Relaxed surfaces of La2Pd2Ga (Immm)

Miller indices refer to the conventional cell with roughly a = 4.6 Å, b = 5.8 Å, c = 8.8 Å. A slab's termination, or an adsorbate's site, needn't be the most stable one. Unless it was free, the lattice is the bulk crystal's, which may come from another functional.

A (112) slab with H added as an adsorbate (3 Ga, 1 H, 6 La and 6 Pd atoms), relaxed in RPBE with the first 8 atoms held:
16
Lattice="5.7931 0 0 -1.1601 7.3977 0 0 0 22.6029" pbc="T T F"
Pd -0.366 6.475 6.859
La 3.948 3.667 7.092
Ga 0.844 1.655 7.339
La 2.62 7.211 7.553
Pd 1.124 4.271 7.843
Pd 2.663 2.089 9.364
La -0.138 6.585 9.763
Ga 2.76 4.755 10.051
La -0.119 2.892 10.367
Pd 4.004 0.018 10.695
Pd 4.46 5.271 12.197
La 2.981 2.431 12.638
Ga -0.037 0.508 12.745
La 1.641 5.912 13.071
Pd 0.188 3.033 13.316
H 1.603 3.818 14.235

A (112) slab with H added as an adsorbate (3 Ga, 1 H, 6 La and 6 Pd atoms), relaxed in RPBE with the first 8 atoms held:
16
Lattice="5.7931 0 0 -1.1601 7.3977 0 0 0 22.6029" pbc="T T F"
Pd -0.366 6.475 6.859
La 3.948 3.667 7.092
Ga 0.844 1.655 7.339
La 2.62 7.211 7.553
Pd 1.124 4.271 7.843
Pd 2.663 2.089 9.364
La -0.138 6.585 9.763
Ga 2.76 4.755 10.051
La -0.132 2.909 10.316
Pd 4.013 0.027 10.69
Pd 4.504 5.264 12.25
La 2.966 2.268 12.622
Ga -0.058 0.464 12.859
La 1.724 5.906 13.046
Pd 0.181 3.069 13.184
H 4.133 0.453 13.869

A (112) slab with H added as an adsorbate (3 Ga, 1 H, 6 La and 6 Pd atoms), relaxed in RPBE with the first 8 atoms held:
16
Lattice="5.7931 0 0 -1.1601 7.3977 0 0 0 22.6029" pbc="T T F"
Pd -0.366 6.475 6.859
La 3.948 3.667 7.092
Ga 0.844 1.655 7.339
La 2.62 7.211 7.553
Pd 1.124 4.271 7.843
Pd 2.663 2.089 9.364
La -0.138 6.585 9.763
Ga 2.76 4.755 10.051
La -0.155 2.939 10.326
Pd 4.04 0 10.76
Pd 4.232 5.323 12.386
La 2.876 2.277 12.528
Ga 0.083 0.536 12.713
La 1.438 5.824 12.997
Pd -0.049 3.046 13.305
H 4.969 4.608 13.842

A (112) slab with CO added as an adsorbate (1 C, 3 Ga, 6 La, 1 O and 6 Pd atoms), relaxed in RPBE with the first 8 atoms held:
17
Lattice="5.7931 0 0 -1.1601 7.3977 0 0 0 22.6029" pbc="T T F"
Pd -0.366 6.475 6.859
La 3.948 3.667 7.092
Ga 0.844 1.655 7.339
La 2.62 7.211 7.553
Pd 1.124 4.271 7.843
Pd 2.663 2.089 9.364
La -0.138 6.585 9.763
Ga 2.76 4.755 10.051
La -0.158 2.898 10.318
Pd 4.045 0.02 10.679
Pd 4.387 5.23 12.185
Ga -0.011 0.467 12.699
La 2.816 2.401 12.653
La 1.636 5.968 13.189
Pd -0.057 3.002 13.345
C 1.565 3.665 14.533
O 1.451 4.543 15.381

A (112) slab with CO added as an adsorbate (1 C, 3 Ga, 6 La, 1 O and 6 Pd atoms), relaxed in RPBE with the first 8 atoms held:
17
Lattice="5.7931 0 0 -1.1601 7.3977 0 0 0 22.6029" pbc="T T F"
Pd -0.366 6.475 6.859
La 3.948 3.667 7.092
Ga 0.844 1.655 7.339
La 2.62 7.211 7.553
Pd 1.124 4.271 7.843
Pd 2.663 2.089 9.364
La -0.138 6.585 9.763
Ga 2.76 4.755 10.051
La -0.091 2.853 10.327
Pd 3.945 0.005 10.769
Pd 4.346 5.026 12.193
La 3 2.393 12.676
Ga 5.434 0.135 12.855
Pd 0.165 2.966 13.339
La 1.29 6.098 13.316
C 1.028 1.049 13.865
O 2.171 0.845 14.507

A (112) slab (3 Ga, 6 La and 6 Pd atoms), relaxed in RPBE with the first 8 atoms held:
15
Lattice="5.7931 0 0 -1.1601 7.3977 0 0 0 22.6029" pbc="T T F"
Pd -0.366 6.475 6.859
La 3.948 3.667 7.092
Ga 0.844 1.655 7.339
La 2.62 7.211 7.553
Pd 1.124 4.271 7.843
Pd 2.663 2.089 9.364
La -0.138 6.585 9.763
Ga 2.76 4.755 10.051
La -0.14 2.928 10.333
Pd 4.017 0.022 10.737
Pd 4.407 5.256 12.264
La 2.896 2.305 12.544
Ga 0.03 0.464 12.775
La 1.585 5.847 13.015
Pd 0.084 3.037 13.235
